Relaxed structures from a DFT study of these cases:
- butyltrihydroxysilane adsorbed on bare Ru(0001)
- the reaction Si(nBu)(OH)3 → Si(nBu)(OH)2* + OH* (Si(nBu)(OH)3 = butyltrihydroxysilane) on bare Ru(0001)
- the reaction Si(nBu)(OH)3 → C4H11O3Si* + H* (by C-H scission; Si(nBu)(OH)3 = butyltrihydroxysilane) on bare Ru(0001)
- the reaction Si(nBu)(OH)3 → C4H11O3Si* + H* (by O-H scission; Si(nBu)(OH)3 = butyltrihydroxysilane) on bare Ru(0001)

They can include metastable forms and reference structures, such as a clean host or a free molecule. Learned potentials proposed many of the starting structures, and made any amorphous part.

A slab (C4H12O3Ru64Si), relaxed in r2SCAN+rVV10 with the first 32 atoms held:
84
Lattice="10.788 0 0 -5.394 9.3427 0 0 0 30" pbc="T T F"
Ru 0 1.557 6
Ru 2.697 1.557 6
Ru 5.394 1.557 6
Ru 8.091 1.557 6
Ru -1.348 3.893 6
Ru 1.348 3.893 6
Ru 4.045 3.893 6
Ru 6.743 3.893 6
Ru -2.697 6.228 6
Ru 0 6.228 6
Ru 2.697 6.228 6
Ru 5.394 6.228 6
Ru -4.045 8.564 6
Ru -1.348 8.564 6
Ru 1.348 8.564 6
Ru 4.045 8.564 6
Ru 1.348 0.779 8.126
Ru 4.045 0.779 8.126
Ru 6.743 0.779 8.126
Ru 9.44 0.779 8.126
Ru 0 3.114 8.126
Ru 2.697 3.114 8.126
Ru 5.394 3.114 8.126
Ru 8.091 3.114 8.126
Ru -1.348 5.45 8.126
Ru 1.348 5.45 8.126
Ru 4.045 5.45 8.126
Ru 6.743 5.45 8.126
Ru -2.697 7.786 8.126
Ru 0 7.786 8.126
Ru 2.697 7.786 8.126
Ru 5.394 7.786 8.126
Ru 5.389 1.557 10.248
Ru 1.346 3.893 10.247
Ru 2.695 6.23 10.248
Ru -1.354 8.565 10.25
Ru -0.003 1.56 10.253
Ru 2.697 1.56 10.257
Ru 8.093 1.558 10.254
Ru -1.347 3.894 10.259
Ru 4.041 3.894 10.258
Ru 6.74 3.899 10.252
Ru -2.699 6.231 10.252
Ru 0 6.228 10.253
Ru 5.393 6.227 10.258
Ru -4.045 8.565 10.262
Ru 1.348 8.564 10.251
Ru 4.042 8.564 10.251
Ru 1.352 0.791 12.33
Ru 4.07 0.782 12.293
Ru 6.743 0.777 12.305
Ru 9.393 0.804 12.288
Ru -0.019 3.129 12.303
Ru 2.709 3.135 12.3
Ru 5.387 3.116 12.303
Ru 8.094 3.113 12.308
Ru 1.354 5.449 12.311
Ru 4.027 5.434 12.298
Ru 6.746 5.431 12.299
Ru -1.351 5.451 12.307
Ru -2.666 7.77 12.296
Ru -0.003 7.792 12.303
Ru 2.671 7.787 12.297
Ru 5.383 7.777 12.326
O 1.406 0.69 14.584
O 5.338 7.851 14.584
H 2.346 0.567 14.774
H 4.507 7.389 14.768
H 9.329 1.189 15.024
H -2.704 7.646 14.969
H -0.571 6.438 15.269
Si -5.092 9.198 15.509
H -1.93 5.411 15.718
O 9.782 0.763 15.77
C -1.382 6.317 15.992
C -2.304 7.525 15.992
H -1.726 8.435 16.208
H 6.714 6.54 16.683
H -0.938 6.159 16.978
C -3.457 7.394 16.981
C -4.336 8.651 17.1
H 1.64 0.142 17.511
H 5.639 8.481 17.814
H -3.049 7.149 17.968

A slab (C4H12O3Ru64Si), relaxed in r2SCAN+rVV10 with the first 32 atoms held:
84
Lattice="10.788 0 0 -5.394 9.3427 0 0 0 30" pbc="T T F"
Ru 0 1.557 6
Ru 2.697 1.557 6
Ru 5.394 1.557 6
Ru 8.091 1.557 6
Ru -1.348 3.893 6
Ru 1.348 3.893 6
Ru 4.045 3.893 6
Ru 6.743 3.893 6
Ru -2.697 6.228 6
Ru 0 6.228 6
Ru 2.697 6.228 6
Ru 5.394 6.228 6
Ru -4.045 8.564 6
Ru -1.348 8.564 6
Ru 1.348 8.564 6
Ru 4.045 8.564 6
Ru 1.348 0.779 8.126
Ru 4.045 0.779 8.126
Ru 6.743 0.779 8.126
Ru 9.44 0.779 8.126
Ru 0 3.114 8.126
Ru 2.697 3.114 8.126
Ru 5.394 3.114 8.126
Ru 8.091 3.114 8.126
Ru -1.348 5.45 8.126
Ru 1.348 5.45 8.126
Ru 4.045 5.45 8.126
Ru 6.743 5.45 8.126
Ru -2.697 7.786 8.126
Ru 0 7.786 8.126
Ru 2.697 7.786 8.126
Ru 5.394 7.786 8.126
Ru 2.697 1.557 10.247
Ru -2.701 6.227 10.246
Ru -0.003 6.233 10.245
Ru 5.393 6.228 10.244
Ru -0.004 1.556 10.25
Ru 5.392 1.558 10.256
Ru 8.09 1.557 10.257
Ru -1.349 3.894 10.256
Ru 1.346 3.892 10.261
Ru 4.043 3.897 10.259
Ru 6.739 3.893 10.268
Ru 2.698 6.23 10.251
Ru -4.048 8.568 10.253
Ru -1.35 8.569 10.254
Ru 1.346 8.567 10.257
Ru 4.044 8.57 10.256
Ru 6.736 0.745 12.302
Ru 1.347 0.787 12.306
Ru 4.027 0.759 12.296
Ru 9.451 0.768 12.302
Ru 0.02 3.117 12.298
Ru 2.671 3.12 12.298
Ru 5.372 3.117 12.336
Ru 8.109 3.124 12.331
Ru 1.343 5.449 12.302
Ru -1.341 5.478 12.291
Ru 4.036 5.47 12.294
Ru 6.738 5.492 12.291
Ru -2.699 7.779 12.307
Ru -0.015 7.784 12.299
Ru 2.699 7.781 12.306
Ru 5.395 7.783 12.308
H 6.587 0.436 14.582
O 5.374 3.1 14.629
O 8.107 3.328 14.623
H 8.262 4.288 14.64
H 2.733 7.84 14.816
H 9.067 0.792 14.941
H 4.91 3.915 14.868
H 5.202 8.121 15.184
Si 6.78 2.726 15.422
C 6.984 0.9 15.511
C 8.415 0.409 15.744
C 3.123 8.234 15.774
H 4.602 6.654 15.957
C 4.546 7.745 15.977
H 6.308 0.523 16.29
H 2.457 7.83 16.545
H 8.82 0.825 16.676
O 6.621 3.51 16.846
H 4.951 8.089 16.933
H 7.37 3.561 17.441

A slab (C4H12O3Ru64Si), relaxed in r2SCAN+rVV10 with the first 32 atoms held:
84
Lattice="10.788 0 0 -5.394 9.3427 0 0 0 30" pbc="T T F"
Ru 0 1.557 6
Ru 2.697 1.557 6
Ru 5.394 1.557 6
Ru 8.091 1.557 6
Ru -1.348 3.893 6
Ru 1.348 3.893 6
Ru 4.045 3.893 6
Ru 6.743 3.893 6
Ru -2.697 6.228 6
Ru 0 6.228 6
Ru 2.697 6.228 6
Ru 5.394 6.228 6
Ru -4.045 8.564 6
Ru -1.348 8.564 6
Ru 1.348 8.564 6
Ru 4.045 8.564 6
Ru 1.348 0.779 8.126
Ru 4.045 0.779 8.126
Ru 6.743 0.779 8.126
Ru 9.44 0.779 8.126
Ru 0 3.114 8.126
Ru 2.697 3.114 8.126
Ru 5.394 3.114 8.126
Ru 8.091 3.114 8.126
Ru -1.348 5.45 8.126
Ru 1.348 5.45 8.126
Ru 4.045 5.45 8.126
Ru 6.743 5.45 8.126
Ru -2.697 7.786 8.126
Ru 0 7.786 8.126
Ru 2.697 7.786 8.126
Ru 5.394 7.786 8.126
Ru 4.044 3.893 10.248
Ru 1.345 8.564 10.247
Ru 4.044 8.566 10.247
Ru -0.003 1.561 10.261
Ru 2.694 1.561 10.262
Ru 5.392 1.557 10.26
Ru 8.089 1.557 10.253
Ru -1.346 3.893 10.253
Ru 1.347 3.893 10.252
Ru 6.738 3.894 10.251
Ru -2.698 6.232 10.258
Ru -0.001 6.233 10.257
Ru 2.695 6.231 10.253
Ru 5.39 6.23 10.253
Ru -4.047 8.565 10.252
Ru -1.349 8.566 10.256
Ru 1.33 0.774 12.326
Ru 4.054 0.781 12.332
Ru 6.763 0.781 12.301
Ru 9.41 0.78 12.298
Ru -0.018 3.128 12.301
Ru 5.411 3.132 12.297
Ru 8.085 3.11 12.304
Ru 2.698 3.156 12.297
Ru -1.352 5.453 12.305
Ru 1.345 5.459 12.31
Ru 4.049 5.453 12.301
Ru 6.732 5.454 12.303
Ru -2.701 7.744 12.29
Ru 0.005 7.778 12.298
Ru 2.696 7.797 12.309
Ru 5.38 7.768 12.295
O 1.453 0.596 14.585
O 3.972 0.787 14.649
H 2.86 3.593 14.66
H 4.843 1.157 14.847
H 1.322 5.491 14.767
H 0.542 0.57 14.902
H 0.378 3.228 15.05
H -1.148 5.23 15.2
Si 2.642 1.319 15.49
C 2.473 3.148 15.599
C 1.041 3.648 15.825
C 0.943 5.165 15.756
H -0.523 6.763 15.805
C -0.474 5.679 15.939
H 3.144 3.528 16.38
H 1.621 5.618 16.487
H 0.657 3.29 16.788
H -0.859 5.434 16.933
O 2.628 0.714 17.001
H -2.678 9.107 17.111

A slab (C4H12O3Ru64Si), relaxed in r2SCAN+rVV10 with the first 32 atoms held:
84
Lattice="10.788 0 0 -5.394 9.3427 0 0 0 30" pbc="T T F"
Ru 0 1.557 6
Ru 2.697 1.557 6
Ru 5.394 1.557 6
Ru 8.091 1.557 6
Ru -1.348 3.893 6
Ru 1.348 3.893 6
Ru 4.045 3.893 6
Ru 6.743 3.893 6
Ru -2.697 6.228 6
Ru 0 6.228 6
Ru 2.697 6.228 6
Ru 5.394 6.228 6
Ru -4.045 8.564 6
Ru -1.348 8.564 6
Ru 1.348 8.564 6
Ru 4.045 8.564 6
Ru 1.348 0.779 8.126
Ru 4.045 0.779 8.126
Ru 6.743 0.779 8.126
Ru 9.44 0.779 8.126
Ru 0 3.114 8.126
Ru 2.697 3.114 8.126
Ru 5.394 3.114 8.126
Ru 8.091 3.114 8.126
Ru -1.348 5.45 8.126
Ru 1.348 5.45 8.126
Ru 4.045 5.45 8.126
Ru 6.743 5.45 8.126
Ru -2.697 7.786 8.126
Ru 0 7.786 8.126
Ru 2.697 7.786 8.126
Ru 5.394 7.786 8.126
Ru -2.698 6.229 10.245
Ru -0.003 1.558 10.254
Ru 2.695 1.556 10.254
Ru 5.395 1.557 10.252
Ru 8.089 1.557 10.261
Ru -1.354 3.894 10.253
Ru 1.345 3.894 10.255
Ru 4.047 3.895 10.256
Ru 6.74 3.892 10.258
Ru -0.003 6.231 10.252
Ru 2.694 6.229 10.251
Ru 5.392 6.23 10.251
Ru -4.048 8.566 10.251
Ru -1.351 8.567 10.255
Ru 1.345 8.568 10.258
Ru 4.043 8.566 10.257
Ru 1.35 0.784 12.307
Ru 4.041 0.787 12.303
Ru 6.724 0.772 12.303
Ru 9.454 0.763 12.307
Ru 0.025 3.124 12.294
Ru 2.693 3.112 12.307
Ru 5.367 3.121 12.3
Ru 8.094 3.122 12.346
Ru 1.343 5.439 12.293
Ru 4.05 5.447 12.302
Ru -1.343 5.472 12.292
Ru 6.725 5.478 12.294
Ru -2.709 7.78 12.305
Ru -0.016 7.788 12.309
Ru 2.694 7.778 12.308
Ru 5.406 7.781 12.301
H 9.451 0.334 14.609
O 8.096 3.209 14.585
H 2.505 7.685 14.612
H 6.952 0.643 14.776
H 0.504 2.663 14.8
H 7.722 4.067 14.828
H -0.004 7.976 14.819
C 8.977 0.71 15.542
O -0.069 3.053 15.481
H 0.549 6.451 15.53
C 7.536 0.213 15.614
C 0.606 7.537 15.626
C 2.034 8.041 15.557
Si 9.186 2.54 15.667
H 9.58 0.253 16.337
H 2.645 7.592 16.348
H 7.047 0.585 16.522
H 0.131 7.829 16.567
O 8.683 3.151 17.096
H -1.42 3.455 17.694

A slab (C4H12O3Ru64Si), relaxed in r2SCAN+rVV10 with the first 32 atoms held:
84
Lattice="10.788 0 0 -5.394 9.3427 0 0 0 30" pbc="T T F"
Ru 0 1.557 6
Ru 2.697 1.557 6
Ru 5.394 1.557 6
Ru 8.091 1.557 6
Ru -1.348 3.893 6
Ru 1.348 3.893 6
Ru 4.045 3.893 6
Ru 6.743 3.893 6
Ru -2.697 6.228 6
Ru 0 6.228 6
Ru 2.697 6.228 6
Ru 5.394 6.228 6
Ru -4.045 8.564 6
Ru -1.348 8.564 6
Ru 1.348 8.564 6
Ru 4.045 8.564 6
Ru 1.348 0.779 8.126
Ru 4.045 0.779 8.126
Ru 6.743 0.779 8.126
Ru 9.44 0.779 8.126
Ru 0 3.114 8.126
Ru 2.697 3.114 8.126
Ru 5.394 3.114 8.126
Ru 8.091 3.114 8.126
Ru -1.348 5.45 8.126
Ru 1.348 5.45 8.126
Ru 4.045 5.45 8.126
Ru 6.743 5.45 8.126
Ru -2.697 7.786 8.126
Ru 0 7.786 8.126
Ru 2.697 7.786 8.126
Ru 5.394 7.786 8.126
Ru 1.349 3.892 10.248
Ru -0.002 6.232 10.249
Ru 1.343 8.564 10.249
Ru 4.047 8.564 10.249
Ru -0.003 1.561 10.258
Ru 2.695 1.559 10.259
Ru 5.391 1.559 10.255
Ru 8.09 1.556 10.253
Ru -1.35 3.894 10.252
Ru 4.041 3.893 10.253
Ru 6.738 3.898 10.254
Ru -2.699 6.23 10.261
Ru 2.694 6.228 10.254
Ru 5.391 6.232 10.251
Ru -4.049 8.565 10.256
Ru -1.35 8.564 10.258
Ru 1.332 0.786 12.326
Ru 4.078 0.796 12.296
Ru 6.745 0.772 12.299
Ru 9.41 0.786 12.294
Ru -0.014 3.141 12.3
Ru 2.694 3.133 12.302
Ru 5.392 3.122 12.307
Ru 8.094 3.117 12.303
Ru -1.337 5.433 12.3
Ru 1.338 5.449 12.31
Ru 6.734 5.438 12.296
Ru 4.04 5.455 12.306
Ru -2.7 7.776 12.333
Ru 0.019 7.782 12.298
Ru 2.693 7.791 12.305
Ru 5.359 7.765 12.289
O 1.223 0.602 14.588
O -2.76 7.85 14.642
H 4.533 0.856 14.676
H 5.428 3.137 14.806
H 0.796 1.415 14.886
H -2.024 7.261 14.857
H 2.988 2.832 15.023
H 3.963 5.152 15.179
Si -2.953 9.265 15.491
C 3.944 0.978 15.607
C 3.661 2.47 15.819
C 4.929 3.311 15.778
H 5.581 5.378 15.839
C 4.662 4.796 15.945
H 4.595 0.592 16.401
H 5.637 2.954 16.534
H 3.133 2.631 16.767
H 4.222 5.014 16.923
O -3.483 8.969 17.001
H -4.277 8.44 17.108

A slab (C4H12O3Ru64Si), relaxed in r2SCAN+rVV10 with the first 32 atoms held:
84
Lattice="10.788 0 0 -5.394 9.3427 0 0 0 30" pbc="T T F"
Ru 0 1.557 6
Ru 2.697 1.557 6
Ru 5.394 1.557 6
Ru 8.091 1.557 6
Ru -1.348 3.893 6
Ru 1.348 3.893 6
Ru 4.045 3.893 6
Ru 6.743 3.893 6
Ru -2.697 6.228 6
Ru 0 6.228 6
Ru 2.697 6.228 6
Ru 5.394 6.228 6
Ru -4.045 8.564 6
Ru -1.348 8.564 6
Ru 1.348 8.564 6
Ru 4.045 8.564 6
Ru 1.348 0.779 8.126
Ru 4.045 0.779 8.126
Ru 6.743 0.779 8.126
Ru 9.44 0.779 8.126
Ru 0 3.114 8.126
Ru 2.697 3.114 8.126
Ru 5.394 3.114 8.126
Ru 8.091 3.114 8.126
Ru -1.348 5.45 8.126
Ru 1.348 5.45 8.126
Ru 4.045 5.45 8.126
Ru 6.743 5.45 8.126
Ru -2.697 7.786 8.126
Ru 0 7.786 8.126
Ru 2.697 7.786 8.126
Ru 5.394 7.786 8.126
Ru -1.354 3.89 10.23
Ru 1.355 3.886 10.243
Ru -0.004 6.243 10.238
Ru -4.038 8.571 10.249
Ru 0.003 1.554 10.252
Ru 2.695 1.559 10.257
Ru 5.395 1.561 10.251
Ru 8.09 1.56 10.258
Ru 4.046 3.891 10.25
Ru 6.74 3.895 10.258
Ru -2.705 6.238 10.251
Ru 2.697 6.231 10.277
Ru 5.392 6.227 10.265
Ru -1.35 8.566 10.255
Ru 1.344 8.569 10.25
Ru 4.041 8.568 10.263
Ru 1.345 0.779 12.301
Ru 4.048 0.788 12.31
Ru 6.736 0.767 12.301
Ru 9.444 0.764 12.299
Ru 0.01 3.14 12.297
Ru 2.728 3.1 12.299
Ru 5.374 3.116 12.301
Ru 8.071 3.111 12.337
Ru -1.32 5.447 12.277
Ru 1.33 5.447 12.299
Ru 4.063 5.438 12.326
Ru 6.729 5.469 12.297
Ru -2.707 7.793 12.3
Ru 0.002 7.82 12.301
Ru 2.692 7.815 12.328
Ru 5.408 7.801 12.328
H 4.051 7.012 13.387
O -0.234 4.548 13.935
O 8.319 3.265 14.571
H -0.524 7.047 14.913
H 8.18 2.396 14.965
H 5.121 0.206 15.24
Si -1.207 4.203 15.202
H -2.822 5.97 15.331
H -2.496 8.404 15.473
C -1.926 5.74 15.925
C -0.986 6.952 15.91
H 0.234 2.689 16
C 4.626 0.114 16.214
C -1.705 8.258 16.222
O -0.435 3.301 16.317
H 4.09 1.047 16.399
H -0.156 6.799 16.609
H -2.281 5.54 16.942
H 5.406 0.012 16.974
H -2.21 8.176 17.192

A slab (C4H12O3Ru64Si), relaxed in r2SCAN+rVV10 with the first 32 atoms held:
84
Lattice="10.788 0 0 -5.394 9.3427 0 0 0 30" pbc="T T F"
Ru 0 1.557 6
Ru 2.697 1.557 6
Ru 5.394 1.557 6
Ru 8.091 1.557 6
Ru -1.348 3.893 6
Ru 1.348 3.893 6
Ru 4.045 3.893 6
Ru 6.743 3.893 6
Ru -2.697 6.228 6
Ru 0 6.228 6
Ru 2.697 6.228 6
Ru 5.394 6.228 6
Ru -4.045 8.564 6
Ru -1.348 8.564 6
Ru 1.348 8.564 6
Ru 4.045 8.564 6
Ru 1.348 0.779 8.126
Ru 4.045 0.779 8.126
Ru 6.743 0.779 8.126
Ru 9.44 0.779 8.126
Ru 0 3.114 8.126
Ru 2.697 3.114 8.126
Ru 5.394 3.114 8.126
Ru 8.091 3.114 8.126
Ru -1.348 5.45 8.126
Ru 1.348 5.45 8.126
Ru 4.045 5.45 8.126
Ru 6.743 5.45 8.126
Ru -2.697 7.786 8.126
Ru 0 7.786 8.126
Ru 2.697 7.786 8.126
Ru 5.394 7.786 8.126
Ru -0.005 1.561 10.223
Ru 2.704 1.568 10.244
Ru 5.392 1.563 10.247
Ru 2.697 6.229 10.245
Ru -1.353 8.564 10.248
Ru 8.091 1.562 10.261
Ru -1.349 3.901 10.259
Ru 1.349 3.893 10.257
Ru 4.046 3.897 10.258
Ru 6.74 3.898 10.262
Ru -2.694 6.225 10.252
Ru 0.005 6.229 10.261
Ru 5.39 6.226 10.252
Ru -4.05 8.571 10.256
Ru 1.348 8.552 10.255
Ru 4.039 8.571 10.259
Ru 1.337 0.802 12.322
Ru 4.085 0.772 12.325
Ru 6.784 0.799 12.267
Ru 9.431 0.801 12.303
Ru 0.007 3.113 12.302
Ru 2.691 3.126 12.303
Ru 5.398 3.137 12.304
Ru 8.095 3.137 12.307
Ru -1.341 5.426 12.298
Ru 1.357 5.444 12.305
Ru 4.035 5.428 12.302
Ru 6.737 5.407 12.292
Ru -2.711 7.754 12.319
Ru -0.003 7.827 12.335
Ru 2.687 7.781 12.294
Ru 5.35 7.771 12.325
O -0.537 9.029 14.071
Si -4.065 9.098 14.432
O 5.443 7.948 14.534
H 5.581 0.079 14.576
O -2.793 7.969 14.552
H -1.881 8.359 14.661
H 9.47 0.891 14.839
H 5.684 7.095 14.918
H 0.452 2.59 15.139
H 8.765 3.286 15.079
H 7.54 2.189 15.715
C 9.573 1.416 15.809
C 8.561 2.547 15.865
C 1.261 0.782 15.998
C 0.219 1.905 15.969
H 2.264 1.204 16.141
H 9.348 0.658 16.568
H 1.077 0.105 16.843
H 8.603 3.071 16.823
H 0.294 2.503 16.885

A slab (C4H12O3Ru64Si), relaxed in r2SCAN+rVV10 with the first 32 atoms held:
84
Lattice="10.788 0 0 -5.394 9.3427 0 0 0 30" pbc="T T F"
Ru 0 1.557 6
Ru 2.697 1.557 6
Ru 5.394 1.557 6
Ru 8.091 1.557 6
Ru -1.348 3.893 6
Ru 1.348 3.893 6
Ru 4.045 3.893 6
Ru 6.743 3.893 6
Ru -2.697 6.228 6
Ru 0 6.228 6
Ru 2.697 6.228 6
Ru 5.394 6.228 6
Ru -4.045 8.564 6
Ru -1.348 8.564 6
Ru 1.348 8.564 6
Ru 4.045 8.564 6
Ru 1.348 0.779 8.126
Ru 4.045 0.779 8.126
Ru 6.743 0.779 8.126
Ru 9.44 0.779 8.126
Ru 0 3.114 8.126
Ru 2.697 3.114 8.126
Ru 5.394 3.114 8.126
Ru 8.091 3.114 8.126
Ru -1.348 5.45 8.126
Ru 1.348 5.45 8.126
Ru 4.045 5.45 8.126
Ru 6.743 5.45 8.126
Ru -2.697 7.786 8.126
Ru 0 7.786 8.126
Ru 2.697 7.786 8.126
Ru 5.394 7.786 8.126
Ru 2.694 1.55 10.246
Ru 5.393 1.557 10.244
Ru 8.087 1.554 10.246
Ru 5.396 6.227 10.242
Ru 1.343 8.571 10.242
Ru 4.05 8.568 10.248
Ru -0.003 1.556 10.252
Ru -1.347 3.899 10.251
Ru 1.348 3.891 10.266
Ru 4.039 3.902 10.262
Ru 6.741 3.895 10.262
Ru -2.701 6.225 10.251
Ru -0.01 6.231 10.251
Ru 2.701 6.228 10.268
Ru -4.05 8.564 10.258
Ru -1.35 8.566 10.252
Ru 6.732 0.744 12.332
Ru 1.341 0.782 12.306
Ru 4.013 0.762 12.282
Ru 9.477 0.775 12.279
Ru 0.011 3.114 12.292
Ru 2.669 3.099 12.314
Ru 5.373 3.116 12.314
Ru 8.116 3.123 12.318
Ru 1.322 5.446 12.32
Ru -1.345 5.465 12.299
Ru 4.057 5.466 12.321
Ru 6.736 5.484 12.296
Ru -2.702 7.78 12.306
Ru -0.022 7.764 12.286
Ru 2.695 7.786 12.306
Ru 5.407 7.776 12.301
H 2.709 4.674 13.39
H 2.508 7.987 14.293
C 6.737 0.492 14.499
O 5.39 2.963 14.543
O 8.116 2.977 14.55
H 5.77 0.034 14.757
H 8.853 0.066 14.794
H 5.146 3.825 14.902
C 2.479 8.926 14.933
H 8.432 3.783 14.974
Si 6.761 2.194 15.119
H 3.447 6.518 15.914
C 2.392 8.353 16.349
H 4.487 7.816 16.496
H 1.413 7.877 16.473
C 3.506 7.351 16.62
O 6.845 2.532 16.724
H 2.44 9.183 17.064
H 6.241 2.075 17.311
H 3.445 6.947 17.631
